Relaxed structures from a DFT study of Ag on Si's site next to interstitial H in Si (Fd-3m)

They can include metastable forms, forms that only their symmetry keeps from distorting, and reference structures, such as a clean host or a free molecule. Many lattices were held, and may come from another functional. Learned potentials proposed many of the starting structures, and made any amorphous part.

A supercell with the defect (1 Ag, 1 H and 215 Si atoms, charge -1, net moment 1 μB), relaxed in r2SCAN:
217
Lattice="16.3327 0 0 0 0 16.3327 0 -16.3327 0" pbc="T T T"
Ag 0.813 -15.518 0.643
Si 3.424 -12.909 0.642
Si 14.17 -2.163 0.643
H 15.901 -0.426 0.629
Si 11.567 -15.659 0.684
Si 6.117 -15.648 0.682
Si 14.332 -12.955 0.709
Si 8.847 -12.932 0.682
Si 0.685 -10.216 0.682
Si 6.139 -10.194 0.676
Si 11.572 -10.212 0.683
Si 3.4 -7.486 0.682
Si 8.833 -7.499 0.684
Si 14.291 -7.491 0.683
Si 0.674 -4.765 0.684
Si 6.121 -4.761 0.684
Si 11.514 -4.819 0.689
Si 3.378 -2 0.709
Si 8.841 -2.042 0.683
Si 4.75 -14.284 2.033
Si 10.209 -14.293 2.043
Si 2.049 -11.583 2.033
Si 7.486 -11.567 2.04
Si 12.943 -11.576 2.035
Si 10.208 -8.85 2.043
Si 15.656 -8.852 2.041
Si 4.766 -8.847 2.04
Si 2.04 -6.123 2.043
Si 7.483 -6.125 2.043
Si 12.926 -6.133 2.044
Si 4.757 -3.39 2.036
Si 10.2 -3.407 2.044
Si 15.64 -3.396 2.029
Si 7.481 -0.677 2.041
Si 12.936 -0.693 2.029
Si 15.66 -14.275 2.136
Si 2.058 -0.672 2.136
Si 3.426 -15.653 3.434
Si 8.845 -15.653 3.404
Si 14.286 -15.652 3.412
Si 0.68 -12.907 3.434
Si 6.12 -12.933 3.396
Si 11.578 -12.936 3.401
Si 3.4 -10.213 3.396
Si 8.848 -10.212 3.404
Si 14.296 -10.213 3.405
Si 0.68 -7.488 3.404
Si 6.121 -7.485 3.404
Si 11.568 -7.492 3.408
Si 3.397 -4.755 3.401
Si 8.841 -4.765 3.408
Si 14.291 -4.763 3.399
Si 0.681 -2.046 3.412
Si 6.12 -2.038 3.406
Si 11.569 -2.042 3.399
Si 2.05 -14.283 4.773
Si 7.484 -14.289 4.763
Si 12.919 -14.307 4.773
Si 4.765 -11.568 4.761
Si 10.214 -11.572 4.76
Si 15.662 -11.549 4.787
Si 12.932 -8.852 4.764
Si 2.044 -8.848 4.763
Si 7.487 -8.846 4.761
Si 4.76 -6.119 4.76
Si 10.207 -6.126 4.765
Si 15.651 -6.125 4.763
Si 2.026 -3.414 4.773
Si 7.481 -3.401 4.765
Si 12.931 -3.402 4.762
Si 4.784 -0.672 4.788
Si 10.207 -0.682 4.764
Si 15.649 -0.684 4.766
Si 0.681 -15.652 6.123
Si 6.141 -15.651 6.143
Si 11.56 -15.654 6.134
Si 3.406 -12.926 6.132
Si 8.85 -12.931 6.122
Si 14.293 -12.936 6.119
Si 0.682 -10.192 6.143
Si 6.126 -10.207 6.122
Si 11.571 -10.213 6.125
Si 3.401 -7.482 6.122
Si 8.846 -7.487 6.126
Si 14.289 -7.486 6.125
Si 0.679 -4.773 6.134
Si 6.12 -4.762 6.125
Si 11.569 -4.764 6.125
Si 3.396 -2.04 6.12
Si 8.846 -2.043 6.125
Si 14.29 -2.042 6.128
Si 4.769 -14.288 7.491
Si 10.208 -14.292 7.486
Si 15.654 -14.292 7.485
Si 2.045 -11.564 7.491
Si 7.489 -11.567 7.481
Si 12.934 -11.575 7.483
Si 4.765 -8.843 7.481
Si 10.21 -8.849 7.485
Si 15.652 -8.836 7.494
Si 2.04 -6.125 7.487
Si 7.484 -6.123 7.485
Si 12.929 -6.125 7.486
Si 4.758 -3.399 7.483
Si 10.208 -3.403 7.486
Si 15.65 -3.405 7.489
Si 2.04 -0.679 7.486
Si 7.496 -0.682 7.495
Si 12.928 -0.682 7.489
Si 3.402 -15.651 8.848
Si 8.858 -15.652 8.844
Si 14.291 -15.653 8.847
Si 0.681 -12.93 8.847
Si 6.132 -12.927 8.847
Si 11.571 -12.933 8.846
Si 3.405 -10.2 8.847
Si 8.848 -10.21 8.847
Si 14.292 -10.212 8.844
Si 0.68 -7.475 8.844
Si 6.123 -7.484 8.847
Si 11.569 -7.489 8.848
Si 3.399 -4.761 8.847
Si 8.844 -4.763 8.848
Si 0.678 -2.042 8.848
Si 6.12 -2.041 8.845
Si 14.289 -4.765 8.851
Si 11.567 -2.043 8.851
Si 2.044 -14.289 10.209
Si 7.506 -14.29 10.193
Si 12.932 -14.292 10.21
Si 4.768 -11.565 10.203
Si 10.213 -11.571 10.207
Si 15.655 -11.567 10.208
Si 12.931 -8.853 10.206
Si 2.042 -8.826 10.194
Si 7.486 -8.847 10.207
Si 4.762 -6.12 10.208
Si 10.207 -6.126 10.207
Si 15.65 -6.128 10.209
Si 2.04 -3.4 10.21
Si 7.48 -3.401 10.206
Si 12.928 -3.404 10.211
Si 4.765 -0.677 10.208
Si 10.205 -0.682 10.208
Si 15.652 -0.68 10.21
Si 6.151 -15.646 11.542
Si 0.686 -10.182 11.542
Si 0.68 -15.652 11.571
Si 11.561 -15.654 11.565
Si 3.409 -12.923 11.563
Si 8.853 -12.931 11.57
Si 14.297 -12.936 11.574
Si 6.126 -10.207 11.57
Si 11.573 -10.213 11.571
Si 3.402 -7.479 11.57
Si 8.846 -7.487 11.57
Si 14.291 -7.495 11.568
Si 0.679 -4.771 11.565
Si 6.119 -4.76 11.571
Si 11.566 -4.766 11.571
Si 3.396 -2.035 11.575
Si 8.838 -2.042 11.568
Si 14.29 -2.042 11.572
Si 4.8 -14.291 12.89
Si 10.212 -14.292 12.936
Si 15.669 -14.283 12.941
Si 7.491 -11.569 12.929
Si 12.936 -11.573 12.934
Si 2.042 -11.533 12.89
Si 10.21 -8.851 12.928
Si 15.655 -8.852 12.93
Si 4.763 -8.842 12.929
Si 2.041 -6.12 12.936
Si 7.482 -6.122 12.928
Si 12.928 -6.136 12.923
Si 4.759 -3.396 12.934
Si 10.197 -3.404 12.924
Si 15.654 -3.413 12.924
Si 2.048 -0.663 12.941
Si 7.481 -0.678 12.929
Si 12.919 -0.679 12.923
Si 3.441 -15.613 14.249
Si 0.72 -12.893 14.25
Si 8.844 -15.652 14.293
Si 14.268 -15.64 14.28
Si 6.126 -12.927 14.286
Si 11.579 -12.935 14.302
Si 3.406 -10.207 14.286
Si 8.85 -10.21 14.291
Si 14.302 -10.221 14.3
Si 0.68 -7.489 14.293
Si 6.123 -7.483 14.291
Si 11.568 -7.493 14.292
Si 3.397 -4.753 14.302
Si 8.839 -4.765 14.292
Si 14.283 -4.778 14.286
Si 0.692 -2.063 14.281
Si 6.112 -2.03 14.3
Si 11.554 -2.049 14.287
Si 2.133 -14.201 15.537
Si 15.47 -0.862 15.54
Si 7.488 -8.845 15.649
Si 10.177 -6.155 15.65
Si 12.837 -3.496 15.635
Si 7.482 -14.289 15.652
Si 12.94 -14.289 15.677
Si 10.211 -11.571 15.654
Si 15.671 -11.589 15.651
Si 4.787 -11.545 15.654
Si 2.044 -8.85 15.652
Si 12.934 -8.854 15.651
Si 4.762 -6.122 15.654
Si 15.65 -6.128 15.653
Si 2.044 -3.392 15.678
Si 7.479 -3.399 15.651
Si 4.744 -0.662 15.651
Si 10.204 -0.682 15.653

A supercell with the defect (1 Ag, 1 H and 63 Si atoms, charge -1, net moment 1 μB), relaxed in r2SCAN:
65
Lattice="10.8884 0 0 0 0 10.8885 0 -10.8885 0" pbc="T T T"
Si 8.729 -7.603 0.642
H 10.449 -5.87 0.64
Si 3.395 -2.049 0.645
Si 0.676 -10.217 0.685
Si 6.091 -10.243 0.688
Si 3.384 -7.454 0.708
Si 6.115 -4.768 0.685
Ag 0.828 -4.62 0.662
Si 8.879 -2.061 0.706
Si 4.76 -8.841 2.042
Si 10.198 -8.841 2.022
Si 7.491 -6.135 2.022
Si 4.748 -3.4 2.034
Si 2.045 -0.696 2.034
Si 7.492 -0.685 2.042
Si 2.067 -6.12 2.133
Si 10.213 -3.376 2.132
Si 3.392 -10.209 3.398
Si 8.853 -10.207 3.404
Si 0.68 -7.484 3.396
Si 6.127 -7.481 3.404
Si 3.429 -4.77 3.441
Si 8.85 -4.764 3.395
Si 6.123 -2.052 3.398
Si 0.676 -2.016 3.44
Si 7.487 -3.421 4.75
Si 2.023 -8.846 4.751
Si 7.489 -8.844 4.763
Si 4.792 -6.116 4.791
Si 10.209 -6.124 4.756
Si 2.055 -3.391 4.776
Si 4.765 -0.68 4.758
Si 10.218 -0.653 4.79
Si 0.693 -10.184 6.129
Si 6.123 -10.21 6.127
Si 3.388 -7.485 6.112
Si 8.851 -7.482 6.128
Si 0.68 -4.764 6.121
Si 6.149 -4.751 6.129
Si 8.848 -2.057 6.112
Si 3.411 -2.034 6.139
Si 4.748 -8.843 7.478
Si 10.212 -8.846 7.487
Si 2.049 -6.111 7.487
Si 7.485 -6.122 7.487
Si 4.796 -3.404 7.469
Si 10.221 -3.395 7.487
Si 7.49 -0.696 7.478
Si 2.04 -0.648 7.469
Si 8.847 -10.229 8.845
Si 0.696 -7.501 8.844
Si 6.103 -7.486 8.846
Si 3.432 -4.732 8.809
Si 8.829 -4.749 8.842
Si 0.711 -2.012 8.809
Si 3.401 -10.207 8.859
Si 6.126 -2.043 8.859
Si 10.038 -6.293 10.114
Si 2.116 -3.327 10.082
Si 7.403 -8.93 10.183
Si 2.047 -8.842 10.232
Si 4.746 -6.112 10.203
Si 7.49 -3.398 10.231
Si 4.755 -0.689 10.221
Si 10.221 -0.698 10.203

A supercell with the defect (1 Ag, 1 H and 63 Si atoms, charge -1, net moment 1 μB), relaxed in HSE06:
65
Lattice="10.8884 0 0 0 0 10.8885 0 -10.8885 0" pbc="T T T"
Si 8.725 -7.607 0.644
H 10.448 -5.868 0.622
Si 3.395 -2.049 0.643
Si 0.675 -10.218 0.685
Si 6.091 -10.243 0.69
Si 3.382 -7.451 0.711
Si 6.114 -4.769 0.686
Ag 0.832 -4.615 0.652
Si 8.882 -2.063 0.71
Si 4.76 -8.84 2.042
Si 10.197 -8.842 2.023
Si 7.49 -6.136 2.023
Si 4.747 -3.4 2.033
Si 2.044 -0.697 2.033
Si 7.493 -0.685 2.041
Si 2.066 -6.119 2.139
Si 10.214 -3.378 2.139
Si 3.392 -10.21 3.398
Si 8.852 -10.208 3.405
Si 0.677 -7.486 3.399
Si 6.126 -7.482 3.406
Si 3.43 -4.769 3.444
Si 8.847 -4.767 3.399
Si 6.122 -2.052 3.397
Si 0.677 -2.015 3.444
Si 2.023 -8.846 4.75
Si 7.487 -3.421 4.749
Si 7.49 -8.844 4.765
Si 4.792 -6.116 4.791
Si 10.208 -6.125 4.759
Si 2.056 -3.389 4.779
Si 4.765 -0.679 4.758
Si 10.217 -0.652 4.791
Si 0.692 -10.182 6.128
Si 6.123 -10.21 6.127
Si 3.387 -7.485 6.113
Si 8.85 -7.483 6.131
Si 0.68 -4.764 6.122
Si 6.15 -4.753 6.128
Si 8.847 -2.057 6.112
Si 3.412 -2.032 6.141
Si 4.748 -8.842 7.478
Si 10.212 -8.847 7.488
Si 2.05 -6.11 7.486
Si 7.484 -6.121 7.487
Si 4.801 -3.403 7.467
Si 10.222 -3.395 7.486
Si 7.49 -0.696 7.478
Si 2.041 -0.644 7.467
Si 8.846 -10.23 8.847
Si 0.698 -7.503 8.844
Si 6.101 -7.486 8.847
Si 3.436 -4.732 8.804
Si 8.827 -4.748 8.841
Si 0.711 -2.008 8.804
Si 3.401 -10.205 8.861
Si 6.128 -2.043 8.861
Si 10.028 -6.303 10.107
Si 2.124 -3.319 10.068
Si 7.401 -8.931 10.182
Si 2.048 -8.841 10.235
Si 4.745 -6.111 10.203
Si 7.492 -3.398 10.235
Si 4.756 -0.688 10.221
Si 10.222 -0.699 10.203

A supercell with the defect (1 Ag, 1 H and 63 Si atoms, charge -1, net moment 1 μB), relaxed in PBEsol:
65
Lattice="10.8884 0 0 0 0 10.8885 0 -10.8885 0" pbc="T T T"
Si 8.737 -7.595 0.623
Ag 0.745 -4.702 0.616
Si 3.381 -2.063 0.645
Si 0.678 -10.214 0.685
Si 6.087 -10.247 0.687
Si 3.386 -7.447 0.71
Si 6.118 -4.765 0.684
Si 8.888 -2.059 0.709
H 10.382 -5.932 0.774
Si 4.764 -8.835 2.042
Si 10.199 -8.83 2.014
Si 7.501 -6.133 2.014
Si 4.749 -3.397 2.034
Si 2.048 -0.693 2.033
Si 7.498 -0.682 2.042
Si 2.062 -6.099 2.118
Si 10.236 -3.381 2.118
Si 3.397 -10.207 3.396
Si 8.858 -10.2 3.399
Si 0.687 -7.476 3.385
Si 6.134 -7.475 3.4
Si 3.433 -4.768 3.441
Si 8.857 -4.757 3.384
Si 0.679 -2.011 3.441
Si 6.125 -2.048 3.396
Si 2.022 -8.845 4.745
Si 10.213 -6.119 4.748
Si 7.488 -3.421 4.744
Si 7.492 -8.842 4.761
Si 4.797 -6.115 4.791
Si 2.058 -3.388 4.778
Si 4.767 -0.677 4.759
Si 10.219 -0.648 4.791
Si 0.699 -10.183 6.133
Si 6.126 -10.207 6.125
Si 3.387 -7.484 6.106
Si 8.855 -7.478 6.121
Si 0.682 -4.762 6.12
Si 6.15 -4.747 6.132
Si 8.848 -2.058 6.106
Si 3.414 -2.032 6.143
Si 4.748 -8.84 7.475
Si 10.212 -8.841 7.486
Si 2.052 -6.11 7.485
Si 7.491 -6.121 7.484
Si 4.796 -3.401 7.475
Si 10.222 -3.393 7.485
Si 2.043 -0.65 7.475
Si 7.493 -0.696 7.474
Si 8.849 -10.229 8.841
Si 0.699 -7.499 8.843
Si 6.103 -7.483 8.841
Si 3.427 -4.731 8.815
Si 8.831 -4.745 8.84
Si 0.713 -2.017 8.815
Si 3.405 -10.204 8.86
Si 6.129 -2.039 8.86
Si 10.069 -6.26 10.125
Si 2.077 -3.366 10.113
Si 7.399 -8.934 10.174
Si 2.052 -8.838 10.234
Si 4.749 -6.109 10.202
Si 7.495 -3.392 10.233
Si 4.747 -0.697 10.222
Si 10.224 -0.695 10.201

A supercell with the defect (1 Ag, 1 H and 63 Si atoms, charge -1, net moment 1 μB), relaxed in RPBE:
65
Lattice="10.8884 0 0 0 0 10.8885 0 -10.8885 0" pbc="T T T"
Si 8.726 -7.607 0.635
Ag 0.802 -4.644 0.623
Si 3.391 -2.053 0.646
Si 0.675 -10.217 0.686
Si 6.089 -10.245 0.689
Si 3.386 -7.451 0.712
H 10.412 -5.904 0.7
Si 6.115 -4.769 0.686
Si 8.882 -2.059 0.71
Si 4.763 -8.839 2.043
Si 10.196 -8.839 2.02
Si 7.494 -6.137 2.02
Si 4.747 -3.4 2.035
Si 2.045 -0.696 2.034
Si 7.494 -0.683 2.042
Si 2.068 -6.113 2.129
Si 10.221 -3.376 2.129
Si 3.394 -10.209 3.397
Si 8.854 -10.205 3.404
Si 0.681 -7.481 3.39
Si 6.129 -7.48 3.405
Si 3.432 -4.769 3.444
Si 8.852 -4.764 3.389
Si 6.123 -2.05 3.396
Si 0.677 -2.013 3.443
Si 2.022 -8.844 4.745
Si 7.488 -3.422 4.744
Si 7.49 -8.844 4.765
Si 4.795 -6.116 4.793
Si 10.21 -6.123 4.753
Si 2.056 -3.389 4.779
Si 4.765 -0.679 4.759
Si 10.218 -0.65 4.793
Si 0.695 -10.179 6.129
Si 6.124 -10.21 6.127
Si 3.385 -7.485 6.109
Si 8.853 -7.48 6.127
Si 0.68 -4.764 6.12
Si 6.153 -4.749 6.129
Si 8.848 -2.059 6.108
Si 3.412 -2.032 6.142
Si 4.746 -8.842 7.477
Si 10.212 -8.843 7.489
Si 2.049 -6.111 7.486
Si 7.489 -6.12 7.488
Si 4.8 -3.402 7.469
Si 10.221 -3.395 7.486
Si 7.491 -0.699 7.476
Si 2.042 -0.644 7.469
Si 8.848 -10.231 8.842
Si 0.7 -7.5 8.848
Si 6.102 -7.484 8.842
Si 3.436 -4.734 8.805
Si 8.831 -4.745 8.846
Si 0.71 -2.008 8.804
Si 3.402 -10.205 8.861
Si 6.128 -2.042 8.862
Si 10.045 -6.286 10.122
Si 2.117 -3.325 10.074
Si 7.397 -8.936 10.175
Si 2.05 -8.841 10.237
Si 4.746 -6.112 10.203
Si 7.492 -3.395 10.237
Si 4.753 -0.692 10.222
Si 10.221 -0.697 10.203
